Relaxed structures from a DFT study of CH2OH adsorbed on Ru(10-15)

They can include metastable forms and reference structures, such as a clean host or a free molecule. Learned potentials proposed many of the starting structures, and made any amorphous part.

A slab (CH3ORu80), relaxed in rev-vdW-DF2 with the first 40 atoms held:
85
Lattice="12.5651 0 0 -1.1695 10.7792 0 0 0 22.5" pbc="T T F"
Ru 6.883 0.747 6
Ru 6.591 3.442 6
Ru 6.299 6.136 6
Ru 6.006 8.831 6
Ru 0.308 0.034 6.134
Ru 0.016 2.728 6.134
Ru -0.276 5.423 6.134
Ru -0.569 8.118 6.134
Ru 4.544 1.856 6.804
Ru 4.252 4.551 6.804
Ru 3.96 7.246 6.804
Ru 3.667 9.941 6.804
Ru 10.535 1.143 6.937
Ru 10.242 3.838 6.937
Ru 9.95 6.533 6.937
Ru 9.657 9.227 6.937
Ru 2.498 0.271 7.607
Ru 2.205 2.966 7.607
Ru 1.913 5.661 7.607
Ru 1.621 8.355 7.607
Ru 8.196 2.252 7.741
Ru 7.903 4.947 7.741
Ru 7.611 7.642 7.741
Ru 7.318 10.337 7.741
Ru 0.159 1.381 8.411
Ru -0.134 4.075 8.411
Ru -0.426 6.77 8.411
Ru -0.718 9.465 8.411
Ru 6.149 0.667 8.544
Ru 5.857 3.362 8.544
Ru 5.564 6.057 8.544
Ru 5.272 8.752 8.544
Ru 10.385 2.49 9.214
Ru 10.092 5.185 9.214
Ru 9.8 7.88 9.214
Ru 9.508 10.574 9.214
Ru 3.81 1.777 9.348
Ru 3.518 4.471 9.348
Ru 3.225 7.166 9.348
Ru 2.933 9.861 9.348
Ru 8.346 0.908 10.005
Ru 8.058 3.601 10.009
Ru 7.763 6.292 10.008
Ru 7.467 8.99 10.007
Ru 1.766 0.196 10.112
Ru 1.476 2.884 10.114
Ru 1.182 5.586 10.116
Ru 0.892 8.274 10.111
Ru 6.005 2.015 10.793
Ru 5.706 4.709 10.796
Ru 5.418 7.406 10.795
Ru 5.123 10.1 10.794
Ru 11.97 1.298 10.941
Ru 11.678 3.994 10.933
Ru 11.094 9.378 10.942
Ru 11.389 6.696 10.951
Ru 3.928 0.424 11.648
Ru 3.638 3.123 11.644
Ru 3.346 5.813 11.645
Ru 3.053 8.508 11.645
Ru 9.636 2.403 11.741
Ru 9.336 5.103 11.742
Ru 9.046 7.792 11.712
Ru 8.759 10.493 11.721
Ru 1.585 1.543 12.334
Ru 1.293 4.232 12.321
Ru 0.984 6.927 12.334
Ru 0.714 9.62 12.318
Ru 7.553 0.819 12.468
Ru 7.259 3.515 12.471
Ru 6.968 6.212 12.471
Ru 6.674 8.902 12.473
Ru 11.891 2.676 13.088
Ru 11.602 5.319 13.088
Ru 11.309 8.065 13.123
Ru 11.066 10.698 13.12
Ru 5.323 1.94 13.227
Ru 5.035 4.634 13.232
Ru 4.742 7.329 13.23
Ru 4.452 10.027 13.229
H 9.207 8.287 14.54
O 10.1 8.546 14.878
C 10.165 10.015 14.882
H 9.156 10.417 15.048
H 10.847 10.28 15.705

A slab (CH3ORu80), relaxed in rev-vdW-DF2 with the first 40 atoms held:
85
Lattice="12.5651 0 0 -1.1695 10.7792 0 0 0 22.5" pbc="T T F"
Ru 6.883 0.747 6
Ru 6.591 3.442 6
Ru 6.299 6.136 6
Ru 6.006 8.831 6
Ru 0.308 0.034 6.134
Ru 0.016 2.728 6.134
Ru -0.276 5.423 6.134
Ru -0.569 8.118 6.134
Ru 4.544 1.856 6.804
Ru 4.252 4.551 6.804
Ru 3.96 7.246 6.804
Ru 3.667 9.941 6.804
Ru 10.535 1.143 6.937
Ru 10.242 3.838 6.937
Ru 9.95 6.533 6.937
Ru 9.657 9.227 6.937
Ru 2.498 0.271 7.607
Ru 2.205 2.966 7.607
Ru 1.913 5.661 7.607
Ru 1.621 8.355 7.607
Ru 8.196 2.252 7.741
Ru 7.903 4.947 7.741
Ru 7.611 7.642 7.741
Ru 7.318 10.337 7.741
Ru 0.159 1.381 8.411
Ru -0.134 4.075 8.411
Ru -0.426 6.77 8.411
Ru -0.718 9.465 8.411
Ru 6.149 0.667 8.544
Ru 5.857 3.362 8.544
Ru 5.564 6.057 8.544
Ru 5.272 8.752 8.544
Ru 10.385 2.49 9.214
Ru 10.092 5.185 9.214
Ru 9.8 7.88 9.214
Ru 9.508 10.574 9.214
Ru 3.81 1.777 9.348
Ru 3.518 4.471 9.348
Ru 3.225 7.166 9.348
Ru 2.933 9.861 9.348
Ru 8.346 0.906 10.012
Ru 8.053 3.601 10.012
Ru 7.765 6.295 10.01
Ru 7.471 8.989 10.009
Ru 1.765 0.19 10.113
Ru 1.472 2.888 10.107
Ru 1.183 5.581 10.113
Ru 0.888 8.274 10.111
Ru 5.988 2.01 10.81
Ru 5.708 4.705 10.793
Ru 5.418 7.404 10.791
Ru 5.128 10.094 10.796
Ru 11.964 1.299 10.933
Ru 11.675 3.996 10.936
Ru 11.382 6.688 10.936
Ru 11.095 9.382 10.934
Ru 3.924 0.43 11.622
Ru 3.629 3.121 11.637
Ru 3.043 8.51 11.638
Ru 9.621 2.409 11.744
Ru 9.341 5.105 11.739
Ru 3.339 5.817 11.652
Ru 9.045 7.798 11.743
Ru 8.75 10.49 11.742
Ru 1.569 1.534 12.315
Ru 1.285 4.228 12.323
Ru 0.993 6.922 12.325
Ru 0.707 9.621 12.324
Ru 7.589 0.81 12.46
Ru 7.241 3.501 12.475
Ru 6.959 6.2 12.47
Ru 6.674 8.903 12.472
Ru 11.889 2.652 13.079
Ru 11.598 5.349 13.081
Ru 11.306 8.045 13.08
Ru 11.013 10.739 13.081
Ru 5.026 4.645 13.224
Ru 4.738 7.335 13.224
Ru 5.321 1.965 13.298
Ru 4.436 9.984 13.252
H 3.324 0.86 14.608
C 5.26 0.603 14.968
O 4.033 1.317 15.132
H 3.958 10.257 15.179
H 5.975 0.986 15.707

A slab (CH3ORu80), relaxed in rev-vdW-DF2 with the first 40 atoms held:
85
Lattice="12.5651 0 0 -1.1695 10.7792 0 0 0 22.5" pbc="T T F"
Ru 6.883 0.747 6
Ru 6.591 3.442 6
Ru 6.299 6.136 6
Ru 6.006 8.831 6
Ru 0.308 0.034 6.134
Ru 0.016 2.728 6.134
Ru -0.276 5.423 6.134
Ru -0.569 8.118 6.134
Ru 4.544 1.856 6.804
Ru 4.252 4.551 6.804
Ru 3.96 7.246 6.804
Ru 3.667 9.941 6.804
Ru 10.535 1.143 6.937
Ru 10.242 3.838 6.937
Ru 9.95 6.533 6.937
Ru 9.657 9.227 6.937
Ru 2.498 0.271 7.607
Ru 2.205 2.966 7.607
Ru 1.913 5.661 7.607
Ru 1.621 8.355 7.607
Ru 8.196 2.252 7.741
Ru 7.903 4.947 7.741
Ru 7.611 7.642 7.741
Ru 7.318 10.337 7.741
Ru 0.159 1.381 8.411
Ru -0.134 4.075 8.411
Ru -0.426 6.77 8.411
Ru -0.718 9.465 8.411
Ru 6.149 0.667 8.544
Ru 5.857 3.362 8.544
Ru 5.564 6.057 8.544
Ru 5.272 8.752 8.544
Ru 10.385 2.49 9.214
Ru 10.092 5.185 9.214
Ru 9.8 7.88 9.214
Ru 9.508 10.574 9.214
Ru 3.81 1.777 9.348
Ru 3.518 4.471 9.348
Ru 3.225 7.166 9.348
Ru 2.933 9.861 9.348
Ru 8.349 0.906 10.01
Ru 8.056 3.6 10.007
Ru 7.763 6.295 10.009
Ru 7.47 8.992 10.007
Ru 1.768 0.188 10.114
Ru 1.473 2.889 10.116
Ru 1.184 5.577 10.111
Ru 0.888 8.277 10.113
Ru 6 2.014 10.795
Ru 5.709 4.71 10.796
Ru 5.416 7.405 10.796
Ru 5.128 10.098 10.793
Ru 11.966 1.3 10.935
Ru 11.682 3.99 10.946
Ru 11.395 6.694 10.931
Ru 11.086 9.387 10.93
Ru 3.929 0.428 11.643
Ru 3.632 3.121 11.647
Ru 3.344 5.814 11.648
Ru 3.046 8.509 11.648
Ru 9.628 2.41 11.741
Ru 9.342 5.106 11.721
Ru 9.057 7.796 11.725
Ru 8.759 10.487 11.738
Ru 1.583 1.529 12.32
Ru 1.285 4.228 12.33
Ru 1.013 6.926 12.314
Ru 0.69 9.612 12.333
Ru 7.549 0.82 12.472
Ru 7.26 3.515 12.468
Ru 6.964 6.209 12.471
Ru 6.675 8.904 12.468
Ru 11.896 2.627 13.089
Ru 11.579 5.366 13.111
Ru 11.371 8 13.139
Ru 11.009 10.754 13.09
Ru 5.323 1.942 13.231
Ru 5.033 4.635 13.231
Ru 4.741 7.332 13.23
Ru 4.445 10.024 13.227
C 10.909 7.313 15.064
O 11.282 5.883 15.22
H 9.824 7.345 15.237
H -0.395 5.839 15.623
H 11.447 7.901 15.825

A slab (CH3ORu80), relaxed in rev-vdW-DF2 with the first 40 atoms held:
85
Lattice="12.5651 0 0 -1.1695 10.7792 0 0 0 22.5" pbc="T T F"
Ru 6.883 0.747 6
Ru 6.591 3.442 6
Ru 6.299 6.136 6
Ru 6.006 8.831 6
Ru 0.308 0.034 6.134
Ru 0.016 2.728 6.134
Ru -0.276 5.423 6.134
Ru -0.569 8.118 6.134
Ru 4.544 1.856 6.804
Ru 4.252 4.551 6.804
Ru 3.96 7.246 6.804
Ru 3.667 9.941 6.804
Ru 10.535 1.143 6.937
Ru 10.242 3.838 6.937
Ru 9.95 6.533 6.937
Ru 9.657 9.227 6.937
Ru 2.498 0.271 7.607
Ru 2.205 2.966 7.607
Ru 1.913 5.661 7.607
Ru 1.621 8.355 7.607
Ru 8.196 2.252 7.741
Ru 7.903 4.947 7.741
Ru 7.611 7.642 7.741
Ru 7.318 10.337 7.741
Ru 0.159 1.381 8.411
Ru -0.134 4.075 8.411
Ru -0.426 6.77 8.411
Ru -0.718 9.465 8.411
Ru 6.149 0.667 8.544
Ru 5.857 3.362 8.544
Ru 5.564 6.057 8.544
Ru 5.272 8.752 8.544
Ru 10.385 2.49 9.214
Ru 10.092 5.185 9.214
Ru 9.8 7.88 9.214
Ru 9.508 10.574 9.214
Ru 3.81 1.777 9.348
Ru 3.518 4.471 9.348
Ru 3.225 7.166 9.348
Ru 2.933 9.861 9.348
Ru 8.349 0.907 10.01
Ru 8.054 3.6 10.013
Ru 7.762 6.295 10.011
Ru 7.471 8.992 10.009
Ru 1.768 0.192 10.113
Ru 1.472 2.884 10.107
Ru 1.181 5.582 10.113
Ru 0.887 8.277 10.111
Ru 5.999 2.02 10.793
Ru 5.696 4.713 10.811
Ru 5.42 7.411 10.795
Ru 5.126 10.1 10.791
Ru 11.967 1.3 10.936
Ru 11.675 3.993 10.933
Ru 11.382 6.688 10.936
Ru 11.092 9.385 10.935
Ru 3.629 3.119 11.638
Ru 3.341 5.811 11.624
Ru 3.043 8.511 11.638
Ru 3.925 0.423 11.651
Ru 9.633 2.407 11.74
Ru 9.33 5.103 11.745
Ru 9.044 7.8 11.741
Ru 8.752 10.492 11.742
Ru 1.579 1.532 12.323
Ru 1.282 4.229 12.315
Ru 0.997 6.921 12.323
Ru 0.699 9.62 12.326
Ru 7.542 0.829 12.469
Ru 7.239 3.524 12.475
Ru 7.003 6.228 12.459
Ru 6.675 8.908 12.472
Ru 11.89 2.658 13.08
Ru 11.598 5.345 13.082
Ru 11.306 8.043 13.08
Ru 11.011 10.739 13.08
Ru 5.321 1.931 13.224
Ru 4.446 10.023 13.225
Ru 5.037 4.615 13.298
Ru 4.718 7.368 13.251
H 2.878 5.283 14.649
C 4.725 5.932 14.972
O 3.672 4.986 15.162
H 4.374 7.01 15.186
H 5.517 5.706 15.697

A slab (CH3ORu80), relaxed in rev-vdW-DF2 with the first 40 atoms held:
85
Lattice="12.5651 0 0 -1.1695 10.7792 0 0 0 22.5" pbc="T T F"
Ru 6.883 0.747 6
Ru 6.591 3.442 6
Ru 6.299 6.136 6
Ru 6.006 8.831 6
Ru 0.308 0.034 6.134
Ru 0.016 2.728 6.134
Ru -0.276 5.423 6.134
Ru -0.569 8.118 6.134
Ru 4.544 1.856 6.804
Ru 4.252 4.551 6.804
Ru 3.96 7.246 6.804
Ru 3.667 9.941 6.804
Ru 10.535 1.143 6.937
Ru 10.242 3.838 6.937
Ru 9.95 6.533 6.937
Ru 9.657 9.227 6.937
Ru 2.498 0.271 7.607
Ru 2.205 2.966 7.607
Ru 1.913 5.661 7.607
Ru 1.621 8.355 7.607
Ru 8.196 2.252 7.741
Ru 7.903 4.947 7.741
Ru 7.611 7.642 7.741
Ru 7.318 10.337 7.741
Ru 0.159 1.381 8.411
Ru -0.134 4.075 8.411
Ru -0.426 6.77 8.411
Ru -0.718 9.465 8.411
Ru 6.149 0.667 8.544
Ru 5.857 3.362 8.544
Ru 5.564 6.057 8.544
Ru 5.272 8.752 8.544
Ru 10.385 2.49 9.214
Ru 10.092 5.185 9.214
Ru 9.8 7.88 9.214
Ru 9.508 10.574 9.214
Ru 3.81 1.777 9.348
Ru 3.518 4.471 9.348
Ru 3.225 7.166 9.348
Ru 2.933 9.861 9.348
Ru 8.348 0.907 10.009
Ru 8.047 3.6 10.011
Ru 7.76 6.296 10.013
Ru 7.47 8.992 10.008
Ru 1.767 0.189 10.111
Ru 1.469 2.886 10.109
Ru 1.183 5.582 10.112
Ru 0.892 8.275 10.112
Ru 6 2.015 10.797
Ru 5.708 4.712 10.796
Ru 5.417 7.402 10.789
Ru 5.125 10.102 10.791
Ru 11.969 1.297 10.933
Ru 11.676 3.993 10.932
Ru 11.384 6.689 10.934
Ru 11.092 9.384 10.935
Ru 3.921 0.431 11.642
Ru 3.621 3.116 11.613
Ru 9.626 2.41 11.743
Ru 9.329 5.1 11.745
Ru 3.344 5.809 11.653
Ru 9.045 7.798 11.74
Ru 3.051 8.506 11.66
Ru 8.752 10.493 11.741
Ru 1.579 1.532 12.318
Ru 1.284 4.228 12.319
Ru 0.993 6.921 12.324
Ru 0.703 9.616 12.324
Ru 7.56 0.825 12.469
Ru 7.283 3.519 12.464
Ru 6.979 6.218 12.468
Ru 6.669 8.906 12.467
Ru 11.886 2.653 13.078
Ru 11.593 5.346 13.079
Ru 11.303 8.042 13.079
Ru 11.011 10.739 13.079
Ru 4.739 7.336 13.22
Ru 4.441 10.034 13.22
Ru 5.314 1.902 13.262
Ru 4.988 4.66 13.287
C 4.77 3.22 14.929
H 5.182 2.217 15.292
H 3.742 3.336 15.294
H 6.496 4.113 15.34
O 5.54 4.315 15.463
